Relaxed structures from a DFT study of O3 adsorbed on amorphous HfO2 with 6.7 OH per nm²

They can include metastable forms and reference structures, such as a clean host or a free molecule. Learned potentials proposed many of the starting structures, and made any amorphous part.

A slab (H14Hf28O66), relaxed in r2SCAN+rVV10 with the first 49 atoms held:
108
Lattice="11.0452 0 0 -0.3012 10.8186 0 0 0 30" pbc="T T F"
H 3.936 6.808 5
O 4.146 7.473 5.655
H 0.503 1.544 6.021
H 2.618 3.776 6.006
O 1.034 0.885 6.479
O 1.971 3.436 6.627
H 6.892 8.544 6.691
O 1.544 9.102 6.869
O 9.528 8.735 7.066
Hf 3.057 7.979 7.209
H 4.377 10.627 7.22
O 2.018 6.307 7.3
O 4.565 9.685 7.311
O 6.901 8.257 7.61
Hf -0.088 9.996 7.559
O 10.165 4.413 7.75
Hf 2.333 1.742 7.914
O 4.261 1.958 7.916
Hf 1.026 4.792 7.981
H 6.879 6.044 7.958
O 9.872 0.572 8.287
O 6.962 5.309 8.578
O 7.571 2.533 8.751
Hf 8.725 8.243 8.782
O 1.72 0.124 8.932
Hf 5.617 9.168 9.042
O 1.548 3.061 9.13
Hf 8.717 4.309 9.109
O 3.958 7.954 9.117
Hf 5.618 2.347 9.356
O 9.403 6.454 9.389
O 10.53 9.066 9.431
O 5.564 0.263 9.567
Hf 8.797 1.012 9.78
O 7.66 9.826 9.836
O 0.983 5.385 9.872
O 5.046 4.194 9.951
O 6.887 7.56 9.973
O 9.74 2.813 10.215
Hf 6.206 5.764 10.69
O 1.466 8.172 10.661
Hf 0.733 10.249 10.7
Hf -0.152 6.857 10.828
Hf 0.517 3.438 10.92
O 7.726 4.499 10.956
O 4.279 2.079 11.061
O 6.846 1.814 11.203
Hf 3.387 7.977 11.179
O 5.192 9.052 11.168
O 9.985 0.177 11.247
O 0.976 1.469 11.335
O 4.173 6.112 11.331
O 2.788 10.167 11.539
Hf 5.187 0.305 11.645
O 10.297 5.037 11.589
Hf 4.028 3.999 11.77
O 9.399 8.097 11.787
Hf 7.369 8.708 11.765
O 2.086 3.857 12.156
O 6.728 6.89 12.476
O 6.686 10.456 12.543
Hf 7.476 3.105 12.631
O 5.774 4.236 12.61
O 0.448 9.896 12.719
O 0.382 6.867 12.915
Hf 10.781 1.063 12.997
O -0.086 3.152 13.214
O 3.013 8.107 13.243
O 8.846 1.69 13.263
O 4.387 0.179 13.504
Hf 10.213 5.143 13.575
Hf 10.159 8.567 13.745
Hf 2.239 10.073 13.742
O 8.274 4.685 13.802
H 5.797 4.851 13.921
O 7.953 8.757 13.856
O 3.195 5.206 14.007
O 1.553 1.233 14.066
O 6.542 1.857 14.102
Hf 1.852 3.327 14.159
Hf 7.926 0.112 14.251
O 3.884 2.871 14.283
Hf 7.408 6.688 14.381
Hf 1.922 6.796 14.376
O 9.676 10.502 14.355
O 9.451 6.82 14.622
O 0.737 5.044 14.812
O 5.877 5.296 14.841
O 0.982 8.607 14.857
Hf 4.895 1.32 15.076
O 6.047 10.607 15.645
O 3.067 10.677 15.689
Hf 4.18 4.672 15.795
O 6.586 7.646 15.937
H 5.958 9.67 15.902
O 8.6 1.385 16.141
O 2.344 3.583 16.241
O 2.947 6.452 16.168
H 2.452 10.728 16.425
H 6.012 7.133 16.527
O 5.029 2.804 16.6
H 1.672 4.152 16.635
O 8.46 10.095 16.564
O 8.934 0.458 17.002
H 3.154 6.911 16.986
H 5.522 2.822 17.421
O 4.908 5.539 17.477
H 5.641 5.207 17.998

A slab (H14Hf28O66), relaxed in r2SCAN+rVV10 with the first 49 atoms held:
108
Lattice="11.0452 0 0 -0.3012 10.8186 0 0 0 30" pbc="T T F"
H 3.936 6.808 5
O 4.146 7.473 5.655
H 0.503 1.544 6.021
H 2.618 3.776 6.006
O 1.034 0.885 6.479
O 1.971 3.436 6.627
H 6.892 8.544 6.691
O 1.544 9.102 6.869
O 9.528 8.735 7.066
Hf 3.057 7.979 7.209
H 4.377 10.627 7.22
O 2.018 6.307 7.3
O 4.565 9.685 7.311
O 6.901 8.257 7.61
Hf -0.088 9.996 7.559
O 10.165 4.413 7.75
Hf 2.333 1.742 7.914
O 4.261 1.958 7.916
Hf 1.026 4.792 7.981
H 6.879 6.044 7.958
O 9.872 0.572 8.287
O 6.962 5.309 8.578
O 7.571 2.533 8.751
Hf 8.725 8.243 8.782
O 1.72 0.124 8.932
Hf 5.617 9.168 9.042
O 1.548 3.061 9.13
Hf 8.717 4.309 9.109
O 3.958 7.954 9.117
Hf 5.618 2.347 9.356
O 9.403 6.454 9.389
O 10.53 9.066 9.431
O 5.564 0.263 9.567
Hf 8.797 1.012 9.78
O 7.66 9.826 9.836
O 0.983 5.385 9.872
O 5.046 4.194 9.951
O 6.887 7.56 9.973
O 9.74 2.813 10.215
Hf 6.206 5.764 10.69
O 1.466 8.172 10.661
Hf 0.733 10.249 10.7
Hf -0.152 6.857 10.828
Hf 0.517 3.438 10.92
O 7.726 4.499 10.956
O 4.279 2.079 11.061
O 6.846 1.814 11.203
Hf 3.387 7.977 11.179
O 5.192 9.052 11.168
O 9.97 0.169 11.249
O 0.985 1.478 11.337
O 4.177 6.113 11.326
O 2.795 10.175 11.541
Hf 5.162 0.296 11.641
O 10.304 5.038 11.613
Hf 4.028 4.003 11.775
O 9.406 8.097 11.796
Hf 7.381 8.709 11.757
O 2.087 3.874 12.157
O 6.736 6.894 12.473
O 6.69 10.463 12.523
Hf 7.48 3.121 12.583
O 5.781 4.249 12.601
O 0.451 9.9 12.724
O 0.39 6.87 12.924
Hf 10.794 1.06 12.986
O 8.856 1.719 13.215
O -0.067 3.149 13.234
O 3.03 8.115 13.236
O 4.412 0.167 13.518
Hf 10.243 5.146 13.607
O 8.273 4.705 13.769
Hf 10.166 8.586 13.755
Hf 2.246 10.085 13.756
H 5.823 4.866 13.913
O 7.95 8.765 13.854
O 3.235 5.201 13.998
O 1.568 1.222 14.067
O 6.557 1.864 14.08
Hf 7.927 0.135 14.205
Hf 1.876 3.322 14.157
O 3.899 2.846 14.269
Hf 7.418 6.716 14.387
Hf 1.952 6.8 14.369
O 9.645 10.518 14.381
O 9.46 6.826 14.632
O 0.793 5.053 14.808
O 5.907 5.307 14.835
O 1.002 8.615 14.855
Hf 4.922 1.316 15.088
O 9.356 2.46 15.645
O 6.146 10.626 15.656
O 3.097 10.69 15.703
O 9.246 3.702 15.85
Hf 4.215 4.678 15.789
H 6.042 9.689 15.913
O 6.606 7.659 15.95
O 8.36 1.72 16.059
O 2.4 3.563 16.238
O 2.985 6.466 16.15
H 2.497 10.732 16.453
O 5.138 2.833 16.573
H 6.054 7.138 16.555
H 1.737 4.11 16.675
H 3.187 6.915 16.975
H 5.952 2.913 17.079
O 4.923 5.557 17.469
H 5.532 5.145 18.084

A slab (H14Hf28O66), relaxed in r2SCAN+rVV10 with the first 49 atoms held:
108
Lattice="11.0452 0 0 -0.3012 10.8186 0 0 0 30" pbc="T T F"
H 3.936 6.808 5
O 4.146 7.473 5.655
H 0.503 1.544 6.021
H 2.618 3.776 6.006
O 1.034 0.885 6.479
O 1.971 3.436 6.627
H 6.892 8.544 6.691
O 1.544 9.102 6.869
O 9.528 8.735 7.066
Hf 3.057 7.979 7.209
H 4.377 10.627 7.22
O 2.018 6.307 7.3
O 4.565 9.685 7.311
O 6.901 8.257 7.61
Hf -0.088 9.996 7.559
O 10.165 4.413 7.75
Hf 2.333 1.742 7.914
O 4.261 1.958 7.916
Hf 1.026 4.792 7.981
H 6.879 6.044 7.958
O 9.872 0.572 8.287
O 6.962 5.309 8.578
O 7.571 2.533 8.751
Hf 8.725 8.243 8.782
O 1.72 0.124 8.932
Hf 5.617 9.168 9.042
O 1.548 3.061 9.13
Hf 8.717 4.309 9.109
O 3.958 7.954 9.117
Hf 5.618 2.347 9.356
O 9.403 6.454 9.389
O 10.53 9.066 9.431
O 5.564 0.263 9.567
Hf 8.797 1.012 9.78
O 7.66 9.826 9.836
O 0.983 5.385 9.872
O 5.046 4.194 9.951
O 6.887 7.56 9.973
O 9.74 2.813 10.215
Hf 6.206 5.764 10.69
O 1.466 8.172 10.661
Hf 0.733 10.249 10.7
Hf -0.152 6.857 10.828
Hf 0.517 3.438 10.92
O 7.726 4.499 10.956
O 4.279 2.079 11.061
O 6.846 1.814 11.203
Hf 3.387 7.977 11.179
O 5.192 9.052 11.168
O 9.994 0.184 11.244
O 0.976 1.465 11.348
O 4.172 6.111 11.328
O 2.793 10.168 11.542
Hf 5.179 0.305 11.643
O 10.29 5.038 11.584
Hf 4.025 4.004 11.766
O 9.401 8.099 11.788
Hf 7.368 8.697 11.764
O 2.09 3.845 12.16
O 6.73 6.875 12.472
O 6.696 10.459 12.518
Hf 7.477 3.119 12.615
O 5.77 4.235 12.61
O 0.449 9.897 12.726
O 0.391 6.862 12.909
Hf 10.79 1.056 13.028
O 8.85 1.7 13.225
O -0.067 3.159 13.179
O 3.023 8.101 13.239
O 4.406 0.166 13.514
Hf 10.225 5.145 13.572
Hf 10.158 8.569 13.746
Hf 2.249 10.068 13.746
O 8.289 4.67 13.816
H 5.796 4.857 13.922
O 7.932 8.742 13.851
O 3.203 5.181 14.005
O 1.581 1.221 14.058
O 6.541 1.855 14.082
Hf 7.928 0.132 14.204
Hf 1.861 3.323 14.177
O 3.886 2.848 14.327
Hf 7.415 6.687 14.386
Hf 1.935 6.788 14.372
O 9.635 10.474 14.366
O 9.458 6.818 14.617
O 0.747 5.045 14.81
O 5.881 5.297 14.841
O 0.991 8.598 14.853
Hf 4.92 1.299 15.093
O 10.46 2.18 15.514
O 6.144 10.611 15.656
O 3.094 10.657 15.696
Hf 4.196 4.653 15.804
H 6.047 9.675 15.916
O 6.626 7.625 15.965
O 8.433 1.548 16.107
O 2.978 6.455 16.152
O 9.464 2.319 16.298
O 2.361 3.585 16.257
H 2.49 10.694 16.443
O 5.079 2.794 16.606
H 6.056 7.109 16.556
H 1.684 4.133 16.67
H 3.177 6.91 16.973
H 5.713 2.825 17.325
O 4.907 5.521 17.491
H 5.558 5.149 18.087

A slab (H14Hf28O66), relaxed in r2SCAN+rVV10 with the first 49 atoms held:
108
Lattice="11.0452 0 0 -0.3012 10.8186 0 0 0 30" pbc="T T F"
H 3.936 6.808 5
O 4.146 7.473 5.655
H 0.503 1.544 6.021
H 2.618 3.776 6.006
O 1.034 0.885 6.479
O 1.971 3.436 6.627
H 6.892 8.544 6.691
O 1.544 9.102 6.869
O 9.528 8.735 7.066
Hf 3.057 7.979 7.209
H 4.377 10.627 7.22
O 2.018 6.307 7.3
O 4.565 9.685 7.311
O 6.901 8.257 7.61
Hf -0.088 9.996 7.559
O 10.165 4.413 7.75
Hf 2.333 1.742 7.914
O 4.261 1.958 7.916
Hf 1.026 4.792 7.981
H 6.879 6.044 7.958
O 9.872 0.572 8.287
O 6.962 5.309 8.578
O 7.571 2.533 8.751
Hf 8.725 8.243 8.782
O 1.72 0.124 8.932
Hf 5.617 9.168 9.042
O 1.548 3.061 9.13
Hf 8.717 4.309 9.109
O 3.958 7.954 9.117
Hf 5.618 2.347 9.356
O 9.403 6.454 9.389
O 10.53 9.066 9.431
O 5.564 0.263 9.567
Hf 8.797 1.012 9.78
O 7.66 9.826 9.836
O 0.983 5.385 9.872
O 5.046 4.194 9.951
O 6.887 7.56 9.973
O 9.74 2.813 10.215
Hf 6.206 5.764 10.69
O 1.466 8.172 10.661
Hf 0.733 10.249 10.7
Hf -0.152 6.857 10.828
Hf 0.517 3.438 10.92
O 7.726 4.499 10.956
O 4.279 2.079 11.061
O 6.846 1.814 11.203
Hf 3.387 7.977 11.179
O 5.192 9.052 11.168
O 10.04 0.207 11.226
O 0.952 1.452 11.342
O 4.168 6.109 11.329
O 2.778 10.166 11.53
O 10.303 5.03 11.586
Hf 5.212 0.312 11.654
Hf 4.029 4 11.774
O 9.398 8.115 11.784
Hf 7.356 8.698 11.784
O 2.086 3.798 12.148
O 6.721 6.881 12.482
Hf 7.476 3.09 12.649
O 5.775 4.229 12.607
O 6.699 10.45 12.558
O 0.447 9.895 12.719
O 0.381 6.86 12.907
Hf 10.779 1.056 13.048
O 10.956 3.148 13.22
O 3.016 8.105 13.239
O 8.844 1.671 13.262
O 4.368 0.19 13.487
Hf 10.212 5.136 13.578
Hf 2.241 10.061 13.734
O 8.275 4.674 13.803
Hf 10.159 8.559 13.753
H 5.796 4.849 13.908
O 7.948 8.737 13.869
O 3.187 5.188 13.981
O 1.545 1.235 14.074
O 6.527 1.847 14.09
Hf 1.851 3.327 14.172
Hf 7.931 0.101 14.309
O 3.871 2.864 14.293
O 9.676 10.485 14.346
Hf 7.41 6.682 14.395
Hf 1.925 6.788 14.371
O 9.456 6.808 14.621
O 0.739 5.042 14.814
O 5.874 5.29 14.831
O 0.982 8.593 14.851
Hf 4.891 1.306 15.079
O 5.987 10.575 15.611
O 3.049 10.67 15.677
Hf 4.191 4.657 15.788
H 5.922 9.651 15.912
O 6.593 7.612 15.957
O 8.532 1.411 16.116
O 2.973 6.455 16.141
O 2.358 3.574 16.248
H 2.432 10.713 16.412
O 5.077 2.806 16.585
H 6.036 7.093 16.558
O 8.386 10.097 16.555
H 1.693 4.12 16.683
O 8.858 0.473 17.013
H 3.172 6.899 16.969
H 5.793 2.86 17.222
O 4.893 5.521 17.477
H 5.513 5.139 18.1
